Relaxed structures: In0.5Ga0.5As/In0.375Ga0.625As on In0.375Ga0.625As(110)

Each layer is strained to the substrate's lattice, and an alloy is one quasirandom cell.

Bulk In0.5Ga0.5As, strained in its (110) plane (16 As, 8 Ga and 8 In atoms), relaxed in r2SCAN+rVV10:
32
Lattice="8.2222 0 0 0 11.628 0 0 0 8.3471" pbc="T T T"
As 6.165 4.232 0.933
As 2.159 10.169 0.937
As 2.051 4.353 1.049
In 4.149 5.871 1.008
In 8.179 5.873 1.002
As 6.065 10.061 1.047
Ga 4.15 11.566 1.007
In 8.188 11.59 1.008
As 4.113 1.219 3.126
As 8.116 7.375 3.126
As 0.003 1.333 3.24
In 2.098 2.862 3.173
In 6.129 2.86 3.166
As 4.216 7.259 3.236
In 2.091 8.783 3.164
Ga 6.128 8.768 3.167
As 2.163 4.475 5.218
As 6.163 10.167 5.22
Ga 4.144 11.579 5.247
As 6.062 4.353 5.326
Ga 4.152 5.874 5.256
In 8.186 5.88 5.254
As 2.053 10.276 5.323
Ga 8.184 11.59 5.254
As 8.119 1.449 7.193
As 4.114 7.372 7.199
As 4.212 1.334 7.301
In 2.092 2.868 7.267
Ga 6.125 2.853 7.265
As 0.004 7.488 7.303
Ga 2.094 8.792 7.267
Ga 6.135 8.781 7.273

A superlattice of the two layers (64 As, 36 Ga and 28 In atoms), relaxed in r2SCAN:
128
Lattice="8.2222 0 0 0 11.628 0 0 0 33.1303" pbc="T T T"
As 6.162 4.222 0.907
As 2.157 10.155 0.914
In 4.148 5.865 1.021
In 8.176 5.867 1.013
Ga 4.146 11.558 1.02
In 8.188 11.583 1.026
As 2.05 4.352 1.083
As 6.065 10.059 1.074
As 4.111 1.213 3.137
As 8.109 7.365 3.138
In 2.098 2.856 3.198
In 6.128 2.854 3.154
As 4.216 7.254 3.247
In 2.086 8.771 3.154
Ga 6.126 8.763 3.184
As 0.003 1.328 3.254
As 2.164 4.471 5.236
As 6.162 10.162 5.233
As 6.059 4.343 5.325
Ga 4.153 5.872 5.267
In 8.185 5.87 5.264
As 2.052 10.264 5.321
Ga 4.141 11.571 5.255
Ga 8.183 11.582 5.264
As 8.118 1.441 7.202
As 4.115 7.367 7.211
As 4.209 1.325 7.309
Ga 6.123 2.845 7.272
In 2.09 2.859 7.277
As 0.003 7.48 7.31
Ga 2.093 8.787 7.276
Ga 6.136 8.775 7.282
As 6.162 4.22 9.297
As 2.158 10.158 9.303
As 2.049 4.348 9.398
In 4.147 5.862 9.363
In 8.176 5.866 9.355
As 6.067 10.058 9.396
Ga 4.149 11.559 9.363
In 8.189 11.585 9.364
As 4.113 1.214 11.481
In 2.099 2.856 11.517
In 6.13 2.856 11.542
As 8.111 7.365 11.479
In 2.088 8.771 11.537
Ga 6.128 8.763 11.51
As 0.005 1.327 11.595
As 4.22 7.253 11.588
As 2.167 4.475 13.55
Ga 4.155 5.873 13.61
In 8.188 5.871 13.605
As 6.163 10.163 13.555
Ga 4.142 11.57 13.599
Ga 8.184 11.582 13.605
As 6.062 4.343 13.719
As 2.053 10.261 13.71
As 8.12 1.44 15.541
As 4.203 1.323 15.65
In 2.09 2.86 15.584
As 4.122 7.364 15.554
Ga 6.138 8.775 15.598
Ga 6.122 2.847 15.675
As 8.221 7.475 15.653
Ga 2.095 8.786 15.675
As 6.16 4.189 17.747
As 2.047 4.364 17.687
In 4.15 5.864 17.708
In 8.169 5.869 17.707
As 2.164 10.135 17.744
As 6.073 10.077 17.693
Ga 4.154 11.57 17.71
In 8.199 11.593 17.705
As 4.202 1.323 19.766
Ga 6.127 2.849 19.82
In 2.091 2.864 19.793
As 8.217 7.471 19.764
Ga 2.094 8.787 19.815
Ga 6.141 8.778 19.789
As 8.13 1.436 19.871
As 4.13 7.36 19.864
As 6.058 4.307 21.831
As 2.163 4.488 21.815
Ga 4.153 5.878 21.819
In 8.179 5.871 21.82
As 2.057 10.233 21.83
As 6.167 10.18 21.817
Ga 4.146 11.581 21.821
Ga 8.186 11.594 21.82
As 8.129 1.436 23.769
Ga 6.125 2.848 23.842
In 2.09 2.865 23.837
As 4.131 7.359 23.775
Ga 2.095 8.784 23.844
Ga 6.141 8.777 23.844
As 4.199 1.322 23.877
As 8.217 7.47 23.876
As 6.16 4.187 25.922
As 2.048 4.367 25.939
In 4.152 5.865 25.932
In 8.17 5.87 25.932
As 2.164 10.13 25.923
As 6.073 10.078 25.936
Ga 4.152 11.57 25.933
In 8.2 11.591 25.932
As 4.199 1.323 27.988
Ga 6.123 2.85 28.002
In 2.089 2.864 28.041
As 8.217 7.471 27.989
Ga 2.095 8.787 28.002
Ga 6.141 8.778 28.028
As 8.126 1.438 28.095
As 4.129 7.361 28.088
As 6.056 4.31 30.005
Ga 4.151 5.878 30.042
In 8.178 5.871 30.045
As 2.056 10.239 30.008
Ga 4.145 11.582 30.044
Ga 8.185 11.595 30.045
As 2.161 4.485 30.068
As 6.166 10.179 30.059
As 8.124 1.439 31.996
Ga 6.123 2.849 32.007
As 4.124 7.364 31.998
Ga 2.094 8.787 32.009
As 4.205 1.326 32.101
In 2.09 2.864 32.095
As 0 7.477 32.097
Ga 6.139 8.778 32.093
